Relaxed structures: amorphous SiO2/HfO2 with an oxide layer of 75% Ba and 25% Te

Each slab has the added oxide between SiO2 below and HfO2 above. Learned potentials melted, quenched and relaxed it. DFT then relaxed only its middle, for up to 12 steps.

A slab (Ba6Hf24O106Si24Te2), relaxed in r2SCAN:
162
Lattice="10.5 0 0 0 10.5 0 0 0 30" pbc="T T F"
O 2.996 5.014 5.15
O 5.246 6.572 5.49
O 5.366 3.873 5.551
Si 4.455 5.193 5.853
O 0.257 4.085 6.114
O 7.318 8.254 6.085
Si 1.819 4.564 6.217
O 7.016 1.911 6.289
O 10.146 8.079 6.439
Si 5.887 7.631 6.575
O 3.101 0.407 6.671
O 2.465 3.141 6.738
Si 5.922 2.995 6.811
O 4.772 8.794 6.828
O 1.563 6.036 6.881
Si 8.675 8.676 6.923
O 8.685 10.321 6.972
Si 8.118 1.306 7.323
Si 0.922 7.451 7.32
O 2.119 8.527 7.257
Si 3.167 1.871 7.419
O 9.255 2.443 7.434
Si 3.418 9.474 7.404
O 4.248 5.209 7.511
O 4.739 2.2 7.567
Si 10.026 3.853 7.567
O 6.521 4.073 7.902
O 6.17 6.789 7.949
O 9.201 5.213 7.968
O 8.483 7.932 8.348
Si 5.619 5.339 8.421
O 7.323 1.287 8.738
O 0.644 3.569 8.721
O 0.328 7.123 8.813
O 2.486 1.594 8.874
Si 9.276 6.598 8.867
O 3.622 9.763 9.007
Si 2.838 0.385 9.922
O 5.224 5.17 9.963
Si 7.724 0.429 10.069
O 7.25 9.456 10.089
O 9.363 0.608 10.205
O 1.349 10.203 10.238
Si 1.179 3.575 10.272
O 2.756 3.929 10.381
O 8.813 6.623 10.423
Ba 5.239 8.258 10.627
Si 3.855 5.03 10.921
O 3.187 6.456 10.854
Si 0.249 0.668 10.975
O 0.84 2.17 11.002
O 3.676 0.607 11.207
O 0.319 4.655 11.195
O 7.045 1.307 11.252
Ba 1.252 7.652 11.609
O 8.337 3.794 11.93
Si 8.361 7.219 11.957
O 6.832 7.189 12.258
O 4.39 4.64 12.414
Si 9.68 4.627 12.389
O 9.118 8.632 12.429
O 0.166 0.158 12.502
Te 7.773 2.142 12.81
O 9.35 6.162 12.77
O 3.604 8.408 12.801
O 5.933 2.572 12.958
Si 9.842 9.651 13.509
Ba 4.026 0.562 13.625
Si 5.011 3.775 13.661
O 10.188 3.96 13.754
Te 4.37 7.441 14.19
O 0.509 8.756 14.241
O 8.975 0.036 14.506
O 3.932 3.013 14.533
O 6.163 4.641 14.466
O 5.255 8.898 14.881
O 7.706 2.537 14.961
O 2.696 7.651 15.227
Si 10.119 4.171 15.389
O 2.25 10.424 15.423
Si 1.627 8.978 15.461
Si 7.157 3.943 15.562
O 8.584 4.824 15.823
O 0.864 5.105 15.795
O 10.242 2.68 15.968
Hf 9.045 0.969 16.409
O 3.724 5.4 16.475
Ba 2.329 2.623 16.705
O 1.112 8.359 16.863
O 6.41 3.772 16.972
Hf 2.055 6.319 16.995
O 8.995 9.522 16.971
O 6.409 6.472 17.085
Ba 6.336 9.081 17.131
O 7.28 1.139 17.284
O 10.114 6.473 17.771
O 10.442 0.978 17.918
Hf 8.115 5.854 17.959
Hf 4.963 5.495 18.076
O 3.68 7.126 18.348
Hf 5.993 2.235 18.431
O 1.947 4.723 18.378
Hf 10.018 8.504 18.351
O 4.857 0.579 18.627
O 4.377 3.564 18.574
O 9.364 4.2 18.663
O 8.162 7.71 18.782
O 6.912 4.935 19.308
O 1.179 7.411 19.386
Hf 0.387 5.497 19.467
O 1.922 10.027 19.705
Hf 0.386 0.872 19.777
O 2.073 2.135 19.791
O 7.159 2.132 19.948
O 9.773 9.64 20.088
Hf 3.555 0.429 20.211
Hf 8.325 3.748 20.323
Hf 3.138 3.836 20.255
Hf 3.007 7.272 20.281
O 4.361 5.663 20.409
Ba 7.244 9.814 20.425
O 4.346 9.066 20.739
O 4.416 2.228 20.843
O 9.78 2.259 20.778
O 1.899 5.458 20.821
O 9.487 5.48 20.855
O 3.176 0.404 22.42
O 8.427 0.404 22.41
O 3.178 3.882 22.419
O 8.428 3.881 22.411
O 3.19 7.392 22.415
O 8.441 7.392 22.406
O 0.457 0.394 22.616
O 5.705 0.394 22.615
O 0.458 3.888 22.616
O 5.706 3.888 22.615
O 0.468 7.391 22.606
O 5.716 7.392 22.603
Hf 4.589 2.142 22.906
Hf 9.841 2.14 22.899
Hf 4.601 5.64 22.897
Hf 9.854 5.639 22.893
Hf 4.601 9.142 22.899
Hf 9.854 9.141 22.891
Hf 1.931 0.392 24.007
Hf 7.184 0.393 23.998
Hf 1.933 3.887 24.006
Hf 7.184 3.887 23.999
Hf 1.939 7.39 24
Hf 7.191 7.391 23.991
O 0.783 2.14 24.429
O 3.227 2.143 24.388
O 6.036 2.142 24.428
O 8.478 2.142 24.379
O 0.794 5.644 24.424
O 3.235 5.64 24.37
O 6.046 5.645 24.419
O 8.486 5.639 24.361
O 0.793 9.137 24.422
O 3.235 9.143 24.371
O 6.047 9.139 24.421
O 8.486 9.144 24.36

A slab (Ba6Hf24O106Si24Te2), relaxed in r2SCAN:
162
Lattice="10.5 0 0 0 10.5 0 0 0 30" pbc="T T F"
O 10.183 8.895 5.253
O 0.717 1.18 5.476
O 9.416 6.224 5.524
O 10.373 3.712 5.602
O 7.665 4.291 5.874
Si 0.645 10.102 5.948
O 4.187 0.811 5.971
O 5.076 3.48 6.016
Si 9.2 7.764 6.019
O 7.568 8.087 6.073
O 2.205 9.547 6.104
O 2.51 2.918 6.153
Si 9.216 4.729 6.178
Si 0.905 2.618 6.279
O 4.89 8.663 6.426
Si 3.995 2.358 6.545
Si 6.223 4.49 6.622
O 5.842 6.102 6.583
Si 3.746 9.859 6.645
Si 6.169 7.696 6.882
O 10.27 10.38 7.282
O 9.73 7.758 7.554
O 9.373 4.705 7.808
O 0.59 2.769 7.899
O 6.368 3.982 8.15
O 4.166 2.169 8.165
Si 9.988 9.17 8.295
O 3.679 10.112 8.265
O 6.127 0.39 8.447
O 6.428 7.874 8.505
O 3.857 4.99 8.641
Si 10.389 3.931 8.821
Si 4.596 0.791 8.928
O 0.977 9.071 8.916
O 8.571 9.499 8.973
O 1.117 4.971 9.096
Si 7.511 0.207 9.308
Si 5.281 4.51 9.303
O 8.273 1.61 9.423
O 2.552 7.143 9.359
Si 2.558 5.538 9.501
Si 6.066 7.429 10.003
O 5.951 5.819 10.074
Si 1.713 8.293 10.117
O 9.93 3.308 10.232
O 4.74 8.295 10.265
O 4.377 0.568 10.506
O 4.909 3.557 10.585
O 6.951 10.381 10.78
Si 8.89 2.164 10.851
O 2.881 5.187 11.047
O 0.606 7.644 11.09
O 2.605 9.276 11.103
Si 4.194 9.555 11.107
O 7.012 7.844 11.302
O 9.569 0.802 11.568
Si 3.712 3.94 11.707
O 2.641 2.714 11.886
O 7.934 2.84 11.889
Si 6.796 9.347 11.967
O 5.193 9.483 12.453
Si 0.567 7.777 12.712
Ba 6.818 4.718 12.906
Si 9.368 0.018 13.015
O 4.336 4.396 13.094
O 10.015 6.537 13.066
O 10.409 9.246 13.053
O 7.843 9.747 13.123
Te 1.198 2.626 13.216
O 1.952 7.664 13.479
O 1.144 4.297 14.078
O 9.657 0.977 14.242
O 2.266 1.8 14.472
Te 9.807 5.753 14.787
Ba 3.164 5.815 14.935
Ba 2.196 9.772 14.997
O 6.28 5.975 15.166
O 8.751 7.234 15.324
O 6.511 3.353 15.436
Ba 6.307 8.494 15.659
O 0.674 6.495 15.79
Si 6.269 4.751 16.233
Ba 4.25 2.089 16.349
Ba 8.628 2.006 16.404
O 4.299 9.932 16.537
O 0.613 9.44 16.805
O 4.738 4.883 16.856
Hf 9.783 8.046 16.93
O 8.2 9.406 16.883
O 7.558 4.785 17.354
O 10.134 6.464 18.256
O 5.418 2.989 18.351
O 2.487 3.426 18.404
O 9.776 3.552 18.357
O 6.02 8.473 18.372
O 6.127 0.541 18.468
O 2.58 0.736 18.461
O 9.518 0.809 18.529
O 2.567 5.93 18.525
O 2.567 8.68 18.483
Hf 4.289 9.818 18.589
O 9.61 8.85 18.823
Hf 4.201 4.588 18.907
Hf 0.853 4.685 18.881
Hf 7.752 9.825 18.885
Hf 0.948 9.929 18.863
Si 7.58 4.72 19.024
O 6.123 5.489 19.199
O 7.645 3.235 19.753
Hf 5.912 1.95 19.973
Hf 2.544 2.066 20.047
Hf 9.565 2.155 19.976
Hf 2.578 7.315 20.036
O 8.354 5.654 20.147
Hf 5.932 7.335 20.079
Hf 9.685 7.304 20.111
O 7.738 8.291 20.3
O 4.311 8.474 20.259
O 4.291 0.641 20.397
O 0.823 3.249 20.35
O 0.914 8.488 20.377
O 0.81 0.729 20.472
O 7.794 0.728 20.494
O 4.199 3.227 20.463
O 0.814 5.916 20.527
O 4.194 5.969 20.535
O 2.558 1.798 22.17
O 6.058 1.796 22.171
O 9.564 1.8 22.172
O 2.557 7.048 22.169
O 6.061 7.045 22.166
O 9.569 7.05 22.17
O 2.555 4.521 22.367
O 6.057 4.518 22.363
O 9.559 4.521 22.363
O 2.559 9.771 22.37
O 6.058 9.768 22.364
O 9.56 9.771 22.369
Hf 4.306 5.633 22.649
Hf 0.809 0.386 22.656
Hf 4.308 0.384 22.655
Hf 7.808 0.383 22.656
Hf 0.807 5.638 22.653
Hf 7.807 5.633 22.651
Hf 2.554 3.048 23.756
Hf 6.055 3.047 23.755
Hf 9.558 3.05 23.756
Hf 2.559 8.297 23.756
Hf 6.058 8.294 23.753
Hf 9.561 8.299 23.758
O 0.808 1.756 24.129
O 4.306 1.751 24.128
O 7.804 1.751 24.127
O 0.808 7.004 24.129
O 4.309 6.999 24.122
O 7.809 7.001 24.122
O 0.804 4.198 24.182
O 4.307 4.192 24.177
O 7.806 4.194 24.178
O 0.81 9.447 24.186
O 4.31 9.441 24.18
O 7.807 9.443 24.181

A slab (Ba6Hf24O106Si24Te2), relaxed in r2SCAN:
162
Lattice="10.5 0 0 0 10.5 0 0 0 30" pbc="T T F"
O 1.71 0.561 5.308
O 2.025 3.406 5.435
O 8.828 3.955 5.746
O 2.77 6.049 5.697
O 9.518 6.581 5.687
O 4.935 7.755 5.811
O 2.35 8.626 5.815
O 10.242 9.147 5.781
Si 1.447 2 6.028
O 10.325 1.927 6.151
Si 1.227 9.735 6.151
O 7.623 1.511 6.256
Si 3.375 7.465 6.266
Si 2.111 4.739 6.411
O 7.717 8.217 6.362
Si 8.882 2.516 6.523
Si 9.522 5.212 6.53
Si 9.323 7.994 6.47
Si 6.15 8.318 6.782
O 0.576 4.932 6.91
O 5.924 9.937 6.874
Si 6.875 0.625 7.422
O 2.175 1.933 7.486
O 3.033 4.495 7.707
O 1.116 10.161 7.74
O 8.635 5.38 7.897
O 3.365 7.484 7.891
O 9.944 7.774 7.976
O 8.842 2.826 8.121
O 5.944 7.46 8.162
O 8.086 10.448 8.267
O 5.98 1.523 8.414
Si 1.67 0.915 8.638
Si 8.258 4.146 8.873
Si 4.543 7.228 8.98
O 6.67 3.954 9.096
Si 3.381 4.421 9.264
O 2.886 0.291 9.491
Si 5.789 2.67 9.527
O 4.261 3.105 9.508
O 4.279 5.756 9.648
Si 9.859 7.817 9.632
O 0.787 1.791 9.678
Si 8.204 10.225 9.895
O 4.519 8.353 10.105
O 9.541 9.381 10.093
O 2.103 4.106 10.224
O 0.906 7.608 10.239
O 8.978 4.236 10.324
O 8.73 6.926 10.258
O 6.829 9.518 10.525
O 8.37 1.115 10.706
Si 1.462 2.732 10.84
Si 2.916 0.271 11.1
O 6.154 2.362 11.062
Si 5.37 9.239 11.15
O 4.478 0.056 11.492
O 2.505 1.755 11.638
Si 1.522 8.026 11.685
O 1.96 9.622 11.708
Si 9.471 3.967 11.85
Ba 6.969 6.112 11.784
Si 7.441 1.777 11.891
O 0.352 3.152 11.907
O 2.873 7.202 12.11
O 8.289 3.057 12.491
O 5.296 8.361 12.521
O 9.657 5.32 12.698
O 0.374 7.791 12.803
O 7.022 0.76 13.007
Si 3.994 7.52 13.293
Si 9.8 6.766 13.53
O 8.324 7.401 13.452
O 4.863 6.197 13.67
Ba 4.891 0.046 14.393
Ba 8.749 9.922 14.382
O 6.537 4.31 14.523
O 3.359 8.338 14.484
Te 4.694 4.523 14.914
O 10.221 6.652 15.067
O 4.964 2.599 15.533
O 6.638 9.013 15.561
O 0.457 0.083 15.795
O 7.633 1.172 16.049
Ba 7.525 6.677 15.957
Hf 7.01 2.954 16.262
O 2.254 2.051 16.431
Ba 1.25 8.094 16.502
Te 0.412 1.751 16.597
O 5.215 5.189 16.603
O 4.918 0.213 16.917
O 8.462 4.144 16.921
Hf 6.72 9.899 17.335
Hf 4.07 1.951 17.366
O 8.732 9.207 17.386
O 6.018 2.834 18.017
O 0.158 1.109 18.395
O 0.142 6.204 18.539
O 3.475 3.625 18.568
O 0.334 3.682 18.629
O 7.129 5.815 18.625
O 3.453 6.168 18.594
Hf 9.042 4.781 18.733
O 7.49 0.652 18.807
O 6.197 8.531 18.813
O 3.476 0.964 18.923
Hf 5.13 5.021 18.875
Hf 9.333 10.077 19.073
Hf 1.881 5.022 19.18
O 0.651 8.942 19.192
O 8.604 3.316 19.952
Ba 3.644 8.871 19.981
Hf 6.909 2.09 20.123
Hf 7.107 7.279 20.108
Hf 10.484 7.409 20.24
Hf 0.221 2.297 20.257
Hf 3.558 2.329 20.344
O 5.36 3.547 20.315
O 8.736 8.589 20.265
O 1.894 3.609 20.619
O 8.868 6.069 20.57
O 5.416 6.287 20.582
O 9.12 0.932 20.704
O 1.679 6.339 20.695
O 5.314 0.971 20.767
O 1.76 1.059 20.766
O 0.083 7.439 22.349
O 0.078 2.193 22.353
O 3.584 2.189 22.358
O 7.084 2.197 22.364
O 3.592 7.438 22.354
O 7.099 7.445 22.358
O 0.085 10.166 22.543
O 3.591 10.162 22.546
O 0.088 4.911 22.55
O 3.589 4.91 22.554
O 7.088 4.917 22.561
O 7.089 10.166 22.553
Hf 1.837 0.778 22.832
Hf 5.339 0.781 22.844
Hf 8.837 0.785 22.838
Hf 1.838 6.024 22.836
Hf 5.339 6.029 22.843
Hf 8.841 6.032 22.84
Hf 0.084 3.441 23.942
Hf 3.585 3.44 23.946
Hf 0.089 8.693 23.932
Hf 3.59 8.692 23.936
Hf 7.094 8.694 23.942
Hf 7.086 3.446 23.95
O 1.829 2.144 24.307
O 5.332 2.147 24.32
O 8.837 2.151 24.316
O 1.838 7.396 24.302
O 5.344 7.397 24.313
O 8.848 7.401 24.315
O 1.836 4.587 24.37
O 5.333 4.59 24.374
O 8.838 4.595 24.371
O 1.84 9.838 24.357
O 5.339 9.838 24.366
O 8.842 9.844 24.364

A slab (Ba6Hf24O106Si24Te2), relaxed in r2SCAN:
162
Lattice="10.5 0 0 0 10.5 0 0 0 30" pbc="T T F"
O 8.546 9.016 5.256
O 9.991 1.163 5.453
O 8.214 6.169 5.486
O 1.482 3.083 5.881
O 9.409 3.753 5.899
Si 7.879 7.685 6.02
Si 9.007 10.452 6.008
O 6.736 4.058 6.082
O 7.59 0.715 6.224
Si 10.462 2.546 6.242
O 2.165 5.665 6.165
O 6.249 7.796 6.175
Si 8.198 4.75 6.329
O 4.088 3.887 6.502
O 3.49 7.952 6.468
Si 2.477 4.132 6.65
O 5.176 10.099 6.691
Si 4.969 8.501 6.913
Si 5.566 3.624 7.13
Si 2.273 7.023 7.063
O 0.841 7.789 7.112
Si 6.334 0.602 7.243
O 9.816 9.944 7.333
O 5.664 2.043 7.443
O 8.616 7.689 7.457
O 10.492 2.224 7.825
Si 10.016 8.405 7.834
O 8.33 4.993 7.946
O 2.137 4.033 8.234
O 5.89 4.426 8.529
O 4.992 8.235 8.502
O 6.987 0.029 8.608
O 2.608 6.528 8.588
Si 7.31 4.896 9.21
Si 0.071 1.837 9.391
Si 2.475 5.146 9.383
O 10.213 8.415 9.429
O 3.124 9.659 9.541
O 9.167 1.129 9.679
O 1.295 0.874 9.815
Si 7.759 0.427 9.93
Si 4.395 8.695 9.915
O 3.708 1.857 10.061
O 3.793 4.572 10.093
O 7.27 6.227 10.109
O 7.584 3.73 10.317
Si 2.777 0.534 10.362
O 0.151 3.088 10.405
O 1.369 5.309 10.593
O 8.129 9.586 10.745
O 4.076 7.374 10.835
O 6.841 1.341 10.852
Si 9.563 8.804 10.873
O 5.288 9.628 10.905
Si 3.827 3.211 10.97
Si 6.853 2.837 11.488
Si 0.992 3.946 11.475
O 9.054 7.419 11.553
O 5.264 3.275 11.72
Si 7.707 6.548 11.652
O 3.119 0.177 11.932
O 2.436 3.263 11.861
O 0.038 9.485 11.899
O 6.374 7.186 12.339
Si 4.724 7.193 12.372
Si 4.63 10.08 12.389
O 8.182 5.389 12.667
Ba 1.541 7.582 12.662
O 0.124 4.28 12.775
O 7.546 2.762 12.901
O 4.042 5.993 13.14
O 4.256 8.611 13.063
Ba 8.158 0.336 13.276
O 5.602 0.385 13.303
Si 9.495 5.133 13.68
O 10.282 6.466 14.117
Ba 5.921 4.479 14.397
O 10.405 0.682 14.72
O 8.884 4.41 14.974
Te 1.201 10.013 15.411
O 4.084 3.497 15.747
O 2.701 0.594 15.78
O 3.333 7.895 15.756
Ba 2.321 5.499 15.878
O 5.975 6.828 16.286
Te 4.954 8.409 16.4
Ba 9.455 2.361 16.522
Ba 8.86 6.574 16.723
Hf 3.236 2.22 16.893
O 1.482 3.185 17.008
O 0.76 7.024 17.098
O 0.443 10.078 17.112
O 4.743 2.143 18.302
O 4.644 8.1 18.257
O 7.678 2.099 18.532
O 7.545 8.192 18.519
O 10.225 4.973 18.639
O 7.514 5.146 18.638
O 5.002 5.07 18.723
O 2.352 1.538 18.779
O 10.334 1.696 18.838
O 2.314 5.126 18.756
O 2.007 8.645 18.945
Hf 1.047 6.758 18.983
Hf 6.152 6.767 19.023
Hf 0.983 3.409 19.139
Hf 6.176 3.406 19.084
Hf 1.038 10.447 19.071
O 9.826 7.07 20.011
O 9.865 10.071 20.014
Hf 8.731 1.621 20.189
Hf 8.857 5.115 20.225
O 4.659 10.3 20.159
Hf 3.759 1.535 20.284
Hf 3.643 5.117 20.312
Hf 3.574 8.654 20.269
Hf 8.435 8.68 20.261
O 4.751 6.942 20.483
O 4.817 3.31 20.598
O 9.957 3.404 20.568
O 2.265 3.396 20.714
O 7.452 3.413 20.723
O 7.379 6.808 20.739
O 2.242 6.792 20.756
O 2.184 10.442 20.781
O 7.508 10.452 20.756
O 3.376 1.625 22.39
O 8.628 1.627 22.398
O 3.375 5.128 22.391
O 8.625 5.13 22.398
O 3.377 8.627 22.39
O 8.628 8.626 22.397
O 0.849 1.632 22.589
O 6.101 1.634 22.589
O 0.847 5.131 22.586
O 6.1 5.133 22.59
O 0.85 8.631 22.588
O 6.101 8.633 22.591
Hf 1.963 3.382 22.874
Hf 7.215 3.382 22.881
Hf 1.964 6.881 22.874
Hf 7.215 6.882 22.883
Hf 1.965 10.381 22.875
Hf 7.216 10.382 22.882
Hf 4.628 1.63 23.975
Hf 9.88 1.631 23.981
Hf 4.628 5.131 23.975
Hf 9.88 5.131 23.98
Hf 4.628 8.631 23.976
Hf 9.88 8.63 23.98
O 3.333 3.379 24.345
O 3.335 6.883 24.346
O 3.335 10.379 24.348
O 0.526 3.382 24.402
O 5.774 3.382 24.403
O 8.584 3.383 24.354
O 0.528 6.88 24.401
O 5.775 6.881 24.403
O 8.585 6.883 24.356
O 0.527 10.382 24.401
O 5.774 10.384 24.402
O 8.586 10.379 24.355

A slab (Ba6Hf24O106Si24Te2), relaxed in r2SCAN:
162
Lattice="10.5 0 0 0 10.5 0 0 0 30" pbc="T T F"
O 1.194 2.421 5.28
O 9.444 0.815 5.64
O 3.773 2.955 5.705
O 1.853 4.984 5.663
O 1.628 7.661 5.758
O 5.391 8.342 5.914
O 7.312 9.922 5.939
Si 2.246 3.444 5.998
O 3.962 6.274 5.984
O 5.031 0.62 6.054
Si 0.433 1.247 6.102
O 1.341 10.381 6.059
O 9.752 8.802 6.228
Si 2.404 6.354 6.353
O 6.418 5.698 6.485
Si 0.856 8.887 6.496
Si 5.823 9.786 6.528
Si 8.786 10.09 6.491
Si 4.861 2.137 6.612
O 6.269 3.005 6.624
Si 5.295 6.881 6.628
Si 6.443 4.4 7.477
O 0.125 1.775 7.605
O 2.088 3.343 7.597
O 2.34 6.485 7.982
O 1.108 8.76 8.094
O 8.699 10.322 8.107
O 4.353 1.982 8.164
O 5.27 7.155 8.23
O 5.719 9.681 8.156
O 5.158 4.375 8.473
O 7.704 4.504 8.508
Si 0.986 2.712 8.585
Si 1.553 7.498 8.995
Si 5.941 8.342 9.085
O 0.121 3.906 9.233
Si 4.946 3.006 9.341
O 7.551 8.219 9.252
Si 8.452 9.554 9.522
O 1.59 1.775 9.732
O 0.388 6.536 9.676
Si 7.912 3.714 9.929
O 2.486 8.173 10.141
O 6.378 3.071 10.185
O 8.785 2.392 10.273
Si 10.394 5.106 10.289
O 9.791 9.064 10.285
O 7.669 0.099 10.519
O 5.254 8.561 10.49
O 3.867 2.828 10.551
O 8.781 4.937 10.697
Si 2.613 1.807 10.957
O 3.137 0.283 11.191
Si 8.473 1.231 11.396
Si 2.643 9.194 11.418
O 0.826 4.791 11.572
Si 10.103 9.346 11.89
O 9.759 0.454 11.998
Si 5.32 8.19 12.104
O 1.214 9.281 12.119
O 2.003 2.535 12.258
O 5.548 6.607 12.265
Ba 3.652 5.071 12.543
O 3.708 8.553 12.453
O 7.698 1.916 12.665
Si 0.89 3.66 12.812
O 9.991 2.935 12.911
O 9.372 8.418 12.925
O 6.322 9.063 12.942
Ba 7.804 6.43 13.449
Ba 5.259 0.847 13.575
Si 8.682 2.664 13.881
O 1.446 4.476 14.039
O 4.446 3.399 14.1
O 8.169 4.076 14.399
O 8.934 1.629 15.053
Ba 9.126 9.582 15.428
O 4.842 10.038 15.581
Si 4.701 3.509 15.671
O 0.805 8.128 15.665
Te 2.576 8.783 15.807
O 5.676 4.878 15.918
O 5.641 2.245 16.111
O 7.558 6.904 16.143
Ba 0.749 5.582 16.246
O 3.365 3.653 16.594
Te 5.924 6.475 16.936
O 2.995 7.256 16.934
O 2.258 10.238 16.929
O 7.474 10.424 17.091
Hf 5.535 0.413 17.153
Ba 8.018 3.161 17.169
O 4.199 1.645 18.426
O 6.81 5.63 18.424
O 4.572 9.474 18.393
Hf 3.084 3.44 18.589
O 4.296 5.283 18.584
O 9.478 8.681 18.646
O 1.737 5.154 18.695
O 9.515 5.41 18.672
O 6.677 1.51 18.788
O 9.373 1.674 18.822
O 1.724 1.858 18.828
Hf 2.834 0.059 18.971
Hf 2.912 6.871 18.992
O 6.965 8.627 19.014
O 1.911 8.674 19.026
Hf 8.127 0.003 19.098
Hf 8.296 7.045 19.214
Hf 0.255 1.622 20.24
Hf 0.303 5.335 20.234
Hf 5.429 1.815 20.302
O 4.157 3.475 20.311
Hf 5.574 5.202 20.259
O 4.403 7.17 20.272
Hf 0.261 8.759 20.274
Hf 5.427 8.945 20.262
O 4.209 0.105 20.578
O 9.563 10.378 20.591
O 1.546 0.032 20.681
O 0.971 3.498 20.73
O 6.697 3.555 20.72
O 1.635 6.838 20.689
O 9.618 7.05 20.688
O 6.81 0.02 20.777
O 6.929 6.739 20.767
O 0.354 1.738 22.408
O 5.603 1.736 22.41
O 0.352 5.24 22.407
O 5.602 5.239 22.409
O 0.353 8.74 22.407
O 5.602 8.737 22.407
O 2.881 1.731 22.605
O 8.131 1.732 22.605
O 2.881 5.229 22.604
O 8.131 5.23 22.606
O 2.881 8.731 22.604
O 8.131 8.731 22.603
Hf 1.768 3.481 22.892
Hf 7.018 3.482 22.894
Hf 1.769 6.981 22.89
Hf 7.018 6.981 22.892
Hf 1.768 10.481 22.893
Hf 7.018 10.48 22.892
Hf 4.354 1.73 23.994
Hf 9.605 1.731 23.994
Hf 4.353 5.23 23.993
Hf 9.604 5.231 23.992
Hf 4.354 8.729 23.992
Hf 9.604 8.731 23.993
O 0.4 3.486 24.363
O 3.208 3.479 24.419
O 5.649 3.485 24.365
O 8.459 3.481 24.421
O 0.4 6.986 24.363
O 3.208 6.979 24.416
O 5.649 6.985 24.366
O 8.459 6.981 24.418
O 0.4 10.486 24.366
O 3.209 10.48 24.418
O 5.649 10.482 24.364
O 8.459 10.481 24.417

A slab (Ba6Hf24O106Si24Te2), relaxed in r2SCAN:
162
Lattice="10.5 0 0 0 10.5 0 0 0 30" pbc="T T F"
O 4.05 3.231 5.33
O 6.595 4.036 5.403
O 1.349 4.02 5.583
O 7.47 6.649 5.593
O 6.12 1.372 5.74
O 5.039 7.69 5.748
O 3.249 5.728 5.813
Si 5.555 2.891 5.915
O 9.084 4.483 6.002
O 6.96 9.418 5.95
Si 2.902 4.169 6.063
Si 7.578 5.099 6.167
Si 6.583 7.89 6.23
O 8.576 0.774 6.422
Si 0.034 3.964 6.567
Si 3.808 7.034 6.577
Si 7.029 0.372 6.676
O 2.605 8.134 6.687
O 0.534 10.145 6.919
O 0.008 2.388 6.955
Si 9.966 0.881 7.232
O 5.448 2.96 7.521
Si 1.488 8.949 7.573
O 2.979 3.756 7.654
O 6.995 5.216 7.703
O 0.316 5.029 7.759
O 6.71 7.757 7.854
O 4.504 6.445 7.951
O 0.514 7.755 8.129
O 6.599 0.377 8.3
Si 6.077 6.374 8.421
Si 4.164 3.02 8.478
O 2.411 9.719 8.659
O 9.461 0.794 8.761
Si 0.559 6.25 8.77
O 3.743 1.508 8.887
Si 7.92 0.321 9.402
O 2.002 5.894 9.459
Si 3.072 0.276 9.682
O 4.23 4.083 9.72
O 9.852 6.2 9.852
O 6.26 6.759 9.986
O 7.873 9.241 9.961
Si 2.846 4.804 10.375
O 4.232 10.044 10.521
O 1.906 0.854 10.675
O 7.888 1.256 10.7
O 1.832 3.532 10.671
Si 7.074 8.022 10.727
O 7.323 3.991 10.829
Te 8.855 3.135 11.199
Si 9.609 6.441 11.464
Si 2.031 2.217 11.626
O 8.107 7.151 11.615
O 3.357 5.507 11.694
O 5.99 8.615 11.772
Si 4.647 9.555 12.02
O 3.599 2.268 12.108
O 0.097 7.532 12.063
O 9.612 4.962 12.188
Ba 5.777 5.364 12.339
Ba 10.085 10.111 12.409
O 0.934 2.064 12.765
O 3.513 8.859 12.843
O 5.202 0.32 12.912
O 8.581 2.357 13.003
Si 4.598 1.777 13.285
O 5.921 2.751 13.297
Ba 2.151 6.919 13.427
Si 7.357 2.638 14.081
O 7.708 4.161 14.572
O 3.828 1.905 14.687
Ba 0.15 3.711 14.7
O 7.928 9.259 14.74
O 0.041 9.499 14.831
O 5.792 5.963 14.858
O 2.556 4.774 15.22
Te 6.116 8.818 15.227
O 7.418 1.607 15.283
Si 6.624 4.872 15.649
O 2.498 7.71 15.807
Si 9.28 9.204 15.757
Ba 2.389 10.19 16.138
O 5.556 10.331 16.119
Hf 3.528 3.303 16.166
O 5.79 3.563 16.19
O 9.191 7.671 16.392
O 1.675 2.527 16.674
O 7.624 5.506 16.778
O 6.602 7.967 16.843
Hf 2.376 6.163 16.938
O 9.143 10.263 16.963
Hf 6.42 1.611 17.092
Si 7.918 7.039 17.199
O 0.723 5.114 17.363
O 4.402 1.843 17.502
O 3.892 4.901 17.516
O 8.052 2.355 18.1
Hf 0.729 3.338 18.407
O 6.843 0.133 18.633
O 2.491 7.162 18.661
Hf 8.928 0.407 18.827
O 8.092 7.137 18.782
O 2.38 10.385 18.82
O 0.104 1.496 19.123
O 2.574 3.37 19.154
Hf 3.404 1.483 19.283
O 5.999 3.657 19.383
O 9.75 4.148 19.468
Hf 4.282 4.561 19.473
O 5.197 6.337 19.529
O 10.031 9.489 19.682
Hf 7.918 3.44 19.941
Ba 10.496 6.712 20.083
Hf 3.57 7.437 20.283
O 4.957 1.333 20.357
Hf 6.838 7.139 20.368
O 5.215 8.689 20.367
Hf 1.122 10.428 20.44
Hf 6.242 10.423 20.574
O 7.87 1.552 20.731
O 2.979 5.529 20.794
O 2.237 1.542 20.919
O 7.689 5.369 20.86
O 2.194 8.764 20.932
O 7.698 8.872 20.909
O 4.06 0.042 22.52
O 9.308 0.042 22.514
O 4.057 3.538 22.521
O 9.306 3.539 22.516
O 4.055 7.036 22.515
O 9.304 7.037 22.509
O 1.53 0.041 22.714
O 6.777 0.037 22.711
O 1.527 3.539 22.715
O 6.776 3.536 22.714
O 1.523 7.039 22.704
O 6.775 7.038 22.703
Hf 2.644 1.791 23.005
Hf 7.892 1.788 22.998
Hf 2.641 5.29 22.999
Hf 7.891 5.288 22.993
Hf 2.641 8.788 22.996
Hf 7.891 8.787 22.991
Hf 0.054 0.037 24.102
Hf 5.305 0.035 24.105
Hf 0.052 3.539 24.104
Hf 5.304 3.537 24.106
Hf 0.052 7.038 24.096
Hf 5.304 7.036 24.099
O 1.197 1.789 24.529
O 4.006 1.791 24.485
O 6.449 1.785 24.525
O 9.255 1.79 24.476
O 1.196 5.291 24.523
O 4.005 5.291 24.476
O 6.449 5.289 24.52
O 9.254 5.293 24.472
O 1.198 8.785 24.521
O 4.007 8.787 24.471
O 6.45 8.784 24.521
O 9.256 8.789 24.466
